Relaxed structures from a DFT study of OH adsorbed on Si-terminated hexagonal MoSi2(10-11)

They can include metastable forms and reference structures, such as a clean host or a free molecule. Learned potentials proposed many of the starting structures, and made any amorphous part.

A slab (HMo18OSi42), relaxed in rev-vdW-DF2 with the first 27 atoms held:
62
Lattice="10.3614 0 0 -1.1248 10.3002 0 0 0 22.5" pbc="T T F"
Si 4.466 0.665 6
Si 9.451 2.389 6.018
Si 7.545 4.098 6
Si 2.169 5.822 6.018
Si 0.262 7.532 6
Si 5.248 9.255 6.018
Si 1.502 1.751 6.596
Si 4.58 5.184 6.596
Si 7.659 8.617 6.596
Si 7.383 1.099 7.139
Mo 5.476 2.832 7.148
Si 0.1 4.532 7.139
Mo 8.555 6.265 7.148
Si 3.179 7.965 7.139
Mo 1.273 9.699 7.148
Mo 9.818 0.487 7.717
Mo 2.536 3.92 7.717
Mo 5.614 7.354 7.717
Si 3.408 1.566 8.296
Mo 8.417 3.292 8.287
Si 6.487 4.999 8.296
Mo 1.134 6.726 8.287
Si -0.796 8.433 8.296
Mo 4.213 10.159 8.287
Si 0.491 2.657 8.839
Si 3.57 6.09 8.839
Si 6.649 9.524 8.839
Si 1.39 0.37 9.369
Si 6.37 2.103 9.415
Si 4.473 3.806 9.372
Si 9.436 5.544 9.437
Si 7.55 7.239 9.382
Si 2.156 8.963 9.426
Si 8.774 1.48 10.084
Si 1.473 4.911 10.061
Si 4.56 8.343 10.078
Mo 2.342 2.557 10.483
Mo 5.445 5.985 10.499
Mo 8.501 9.42 10.474
Si 4.265 0.824 10.569
Si 7.351 4.263 10.584
Si 0.066 7.699 10.594
Mo 6.697 0.205 11.17
Mo 9.786 3.613 11.179
Mo 2.504 7.053 11.166
Mo 5.246 3.031 11.616
Mo 8.368 6.51 11.638
Mo 1.054 9.918 11.605
Si 0.321 1.272 11.834
Si 3.31 4.684 11.817
Si 6.452 8.16 11.814
Si 7.673 2.388 12.222
Si 0.41 5.822 12.225
Si 3.447 9.292 12.239
Si 8.752 0.008 12.828
Si 3.219 1.712 12.822
Si 4.518 6.963 12.842
Si 9.393 8.643 12.831
Si 1.485 3.429 12.864
Si 5.798 5.025 12.934
O 7.371 5.563 13.496
H 7.947 4.818 13.773

A slab (HMo18OSi42), relaxed in rev-vdW-DF2 with the first 27 atoms held:
62
Lattice="10.3614 0 0 -1.1248 10.3002 0 0 0 22.5" pbc="T T F"
Si 4.466 0.665 6
Si 9.451 2.389 6.018
Si 7.545 4.098 6
Si 2.169 5.822 6.018
Si 0.262 7.532 6
Si 5.248 9.255 6.018
Si 1.502 1.751 6.596
Si 4.58 5.184 6.596
Si 7.659 8.617 6.596
Si 7.383 1.099 7.139
Mo 5.476 2.832 7.148
Si 0.1 4.532 7.139
Mo 8.555 6.265 7.148
Si 3.179 7.965 7.139
Mo 1.273 9.699 7.148
Mo 9.818 0.487 7.717
Mo 2.536 3.92 7.717
Mo 5.614 7.354 7.717
Si 3.408 1.566 8.296
Mo 8.417 3.292 8.287
Si 6.487 4.999 8.296
Mo 1.134 6.726 8.287
Si -0.796 8.433 8.296
Mo 4.213 10.159 8.287
Si 0.491 2.657 8.839
Si 3.57 6.09 8.839
Si 6.649 9.524 8.839
Si 1.396 0.372 9.373
Si 6.357 2.111 9.435
Si 4.471 3.805 9.383
Si 9.437 5.531 9.426
Si 7.547 7.236 9.37
Si 2.168 8.972 9.417
Si 8.755 1.477 10.057
Si 1.478 4.911 10.079
Si 4.567 8.345 10.081
Mo 2.361 2.554 10.5
Mo 5.422 5.986 10.477
Mo 8.504 9.424 10.481
Si 4.273 0.837 10.593
Si 7.344 4.262 10.598
Si 0.06 7.691 10.57
Mo 6.711 0.177 11.165
Mo 9.782 3.62 11.162
Mo 2.49 7.072 11.168
Mo 5.287 3.071 11.639
Mo 8.335 6.486 11.608
Mo 1.046 9.901 11.619
Si 0.233 1.253 11.807
Si 3.377 4.728 11.806
Si 6.477 8.142 11.831
Si 7.69 2.376 12.222
Si 0.365 5.857 12.24
Si 3.473 9.26 12.218
Si 1.432 3.53 12.831
Si 6.305 5.212 12.833
Si 4.543 6.883 12.825
Si 9.375 8.582 12.824
Si 2.711 1.589 12.942
Si 7.638 10.296 12.858
O 4.291 2.116 13.508
H 4.259 2.77 14.23

A slab (HMo18OSi42), relaxed in rev-vdW-DF2 with the first 27 atoms held:
62
Lattice="10.3614 0 0 -1.1248 10.3002 0 0 0 22.5" pbc="T T F"
Si 4.466 0.665 6
Si 9.451 2.389 6.018
Si 7.545 4.098 6
Si 2.169 5.822 6.018
Si 0.262 7.532 6
Si 5.248 9.255 6.018
Si 1.502 1.751 6.596
Si 4.58 5.184 6.596
Si 7.659 8.617 6.596
Si 7.383 1.099 7.139
Mo 5.476 2.832 7.148
Si 0.1 4.532 7.139
Mo 8.555 6.265 7.148
Si 3.179 7.965 7.139
Mo 1.273 9.699 7.148
Mo 9.818 0.487 7.717
Mo 2.536 3.92 7.717
Mo 5.614 7.354 7.717
Si 3.408 1.566 8.296
Mo 8.417 3.292 8.287
Si 6.487 4.999 8.296
Mo 1.134 6.726 8.287
Si -0.796 8.433 8.296
Mo 4.213 10.159 8.287
Si 0.491 2.657 8.839
Si 3.57 6.09 8.839
Si 6.649 9.524 8.839
Si 1.392 0.372 9.383
Si 6.375 2.109 9.424
Si 4.464 3.804 9.378
Si 9.445 5.548 9.419
Si 7.542 7.24 9.374
Si 2.158 8.948 9.425
Si 8.766 1.472 10.066
Si 1.485 4.905 10.069
Si 4.572 8.341 10.079
Si 4.304 0.804 10.498
Mo 5.423 5.989 10.479
Mo 8.499 9.421 10.479
Mo 2.336 2.537 10.553
Si 7.347 4.275 10.574
Si 0.078 7.703 10.583
Mo 9.752 3.64 11.145
Mo 6.715 0.187 11.181
Mo 2.508 7.051 11.188
Mo 5.281 3.043 11.613
Mo 8.343 6.486 11.604
Mo 1.067 9.903 11.627
Si 0.278 1.255 11.787
Si 3.404 4.69 11.839
Si 6.475 8.139 11.835
Si 7.678 2.409 12.22
Si 3.488 9.243 12.229
Si 0.357 5.845 12.25
Si 3.559 1.495 12.727
Si 1.361 3.61 12.743
Si 8.799 0.015 12.845
Si 6.33 5.167 12.824
Si 4.588 6.863 12.841
Si 9.376 8.589 12.817
O 1.535 3.103 14.321
H 0.862 2.497 14.68

A slab (HMo18OSi42), relaxed in rev-vdW-DF2 with the first 27 atoms held:
62
Lattice="10.3614 0 0 -1.1248 10.3002 0 0 0 22.5" pbc="T T F"
Si 4.466 0.665 6
Si 9.451 2.389 6.018
Si 7.545 4.098 6
Si 2.169 5.822 6.018
Si 0.262 7.532 6
Si 5.248 9.255 6.018
Si 1.502 1.751 6.596
Si 4.58 5.184 6.596
Si 7.659 8.617 6.596
Si 7.383 1.099 7.139
Mo 5.476 2.832 7.148
Si 0.1 4.532 7.139
Mo 8.555 6.265 7.148
Si 3.179 7.965 7.139
Mo 1.273 9.699 7.148
Mo 9.818 0.487 7.717
Mo 2.536 3.92 7.717
Mo 5.614 7.354 7.717
Si 3.408 1.566 8.296
Mo 8.417 3.292 8.287
Si 6.487 4.999 8.296
Mo 1.134 6.726 8.287
Si -0.796 8.433 8.296
Mo 4.213 10.159 8.287
Si 0.491 2.657 8.839
Si 3.57 6.09 8.839
Si 6.649 9.524 8.839
Si 1.384 0.374 9.373
Si 6.36 2.08 9.426
Si 4.47 3.807 9.385
Si 9.458 5.542 9.424
Si 7.546 7.235 9.376
Si 2.16 8.982 9.417
Si 8.775 1.472 10.078
Si 1.488 4.905 10.066
Si 4.56 8.338 10.065
Mo 2.339 2.552 10.478
Si 7.381 4.237 10.495
Mo 8.5 9.42 10.48
Si 4.282 0.837 10.582
Mo 5.416 5.974 10.565
Si 0.068 7.707 10.574
Mo 2.473 7.072 11.148
Mo 6.711 0.175 11.193
Mo 9.79 3.622 11.182
Mo 5.267 3.033 11.626
Mo 8.369 6.472 11.614
Mo 1.059 9.919 11.601
Si 0.318 1.275 11.833
Si 3.351 4.686 11.8
Si 6.504 8.133 11.801
Si 7.688 2.376 12.227
Si 0.404 5.838 12.221
Si 3.427 9.28 12.245
Si 6.662 4.903 12.724
Si 4.435 7.036 12.74
Si 8.805 0 12.846
Si 3.214 1.722 12.817
Si 1.512 3.447 12.848
Si 9.415 8.597 12.822
O 4.435 6.651 14.352
H 5.27 6.368 14.767
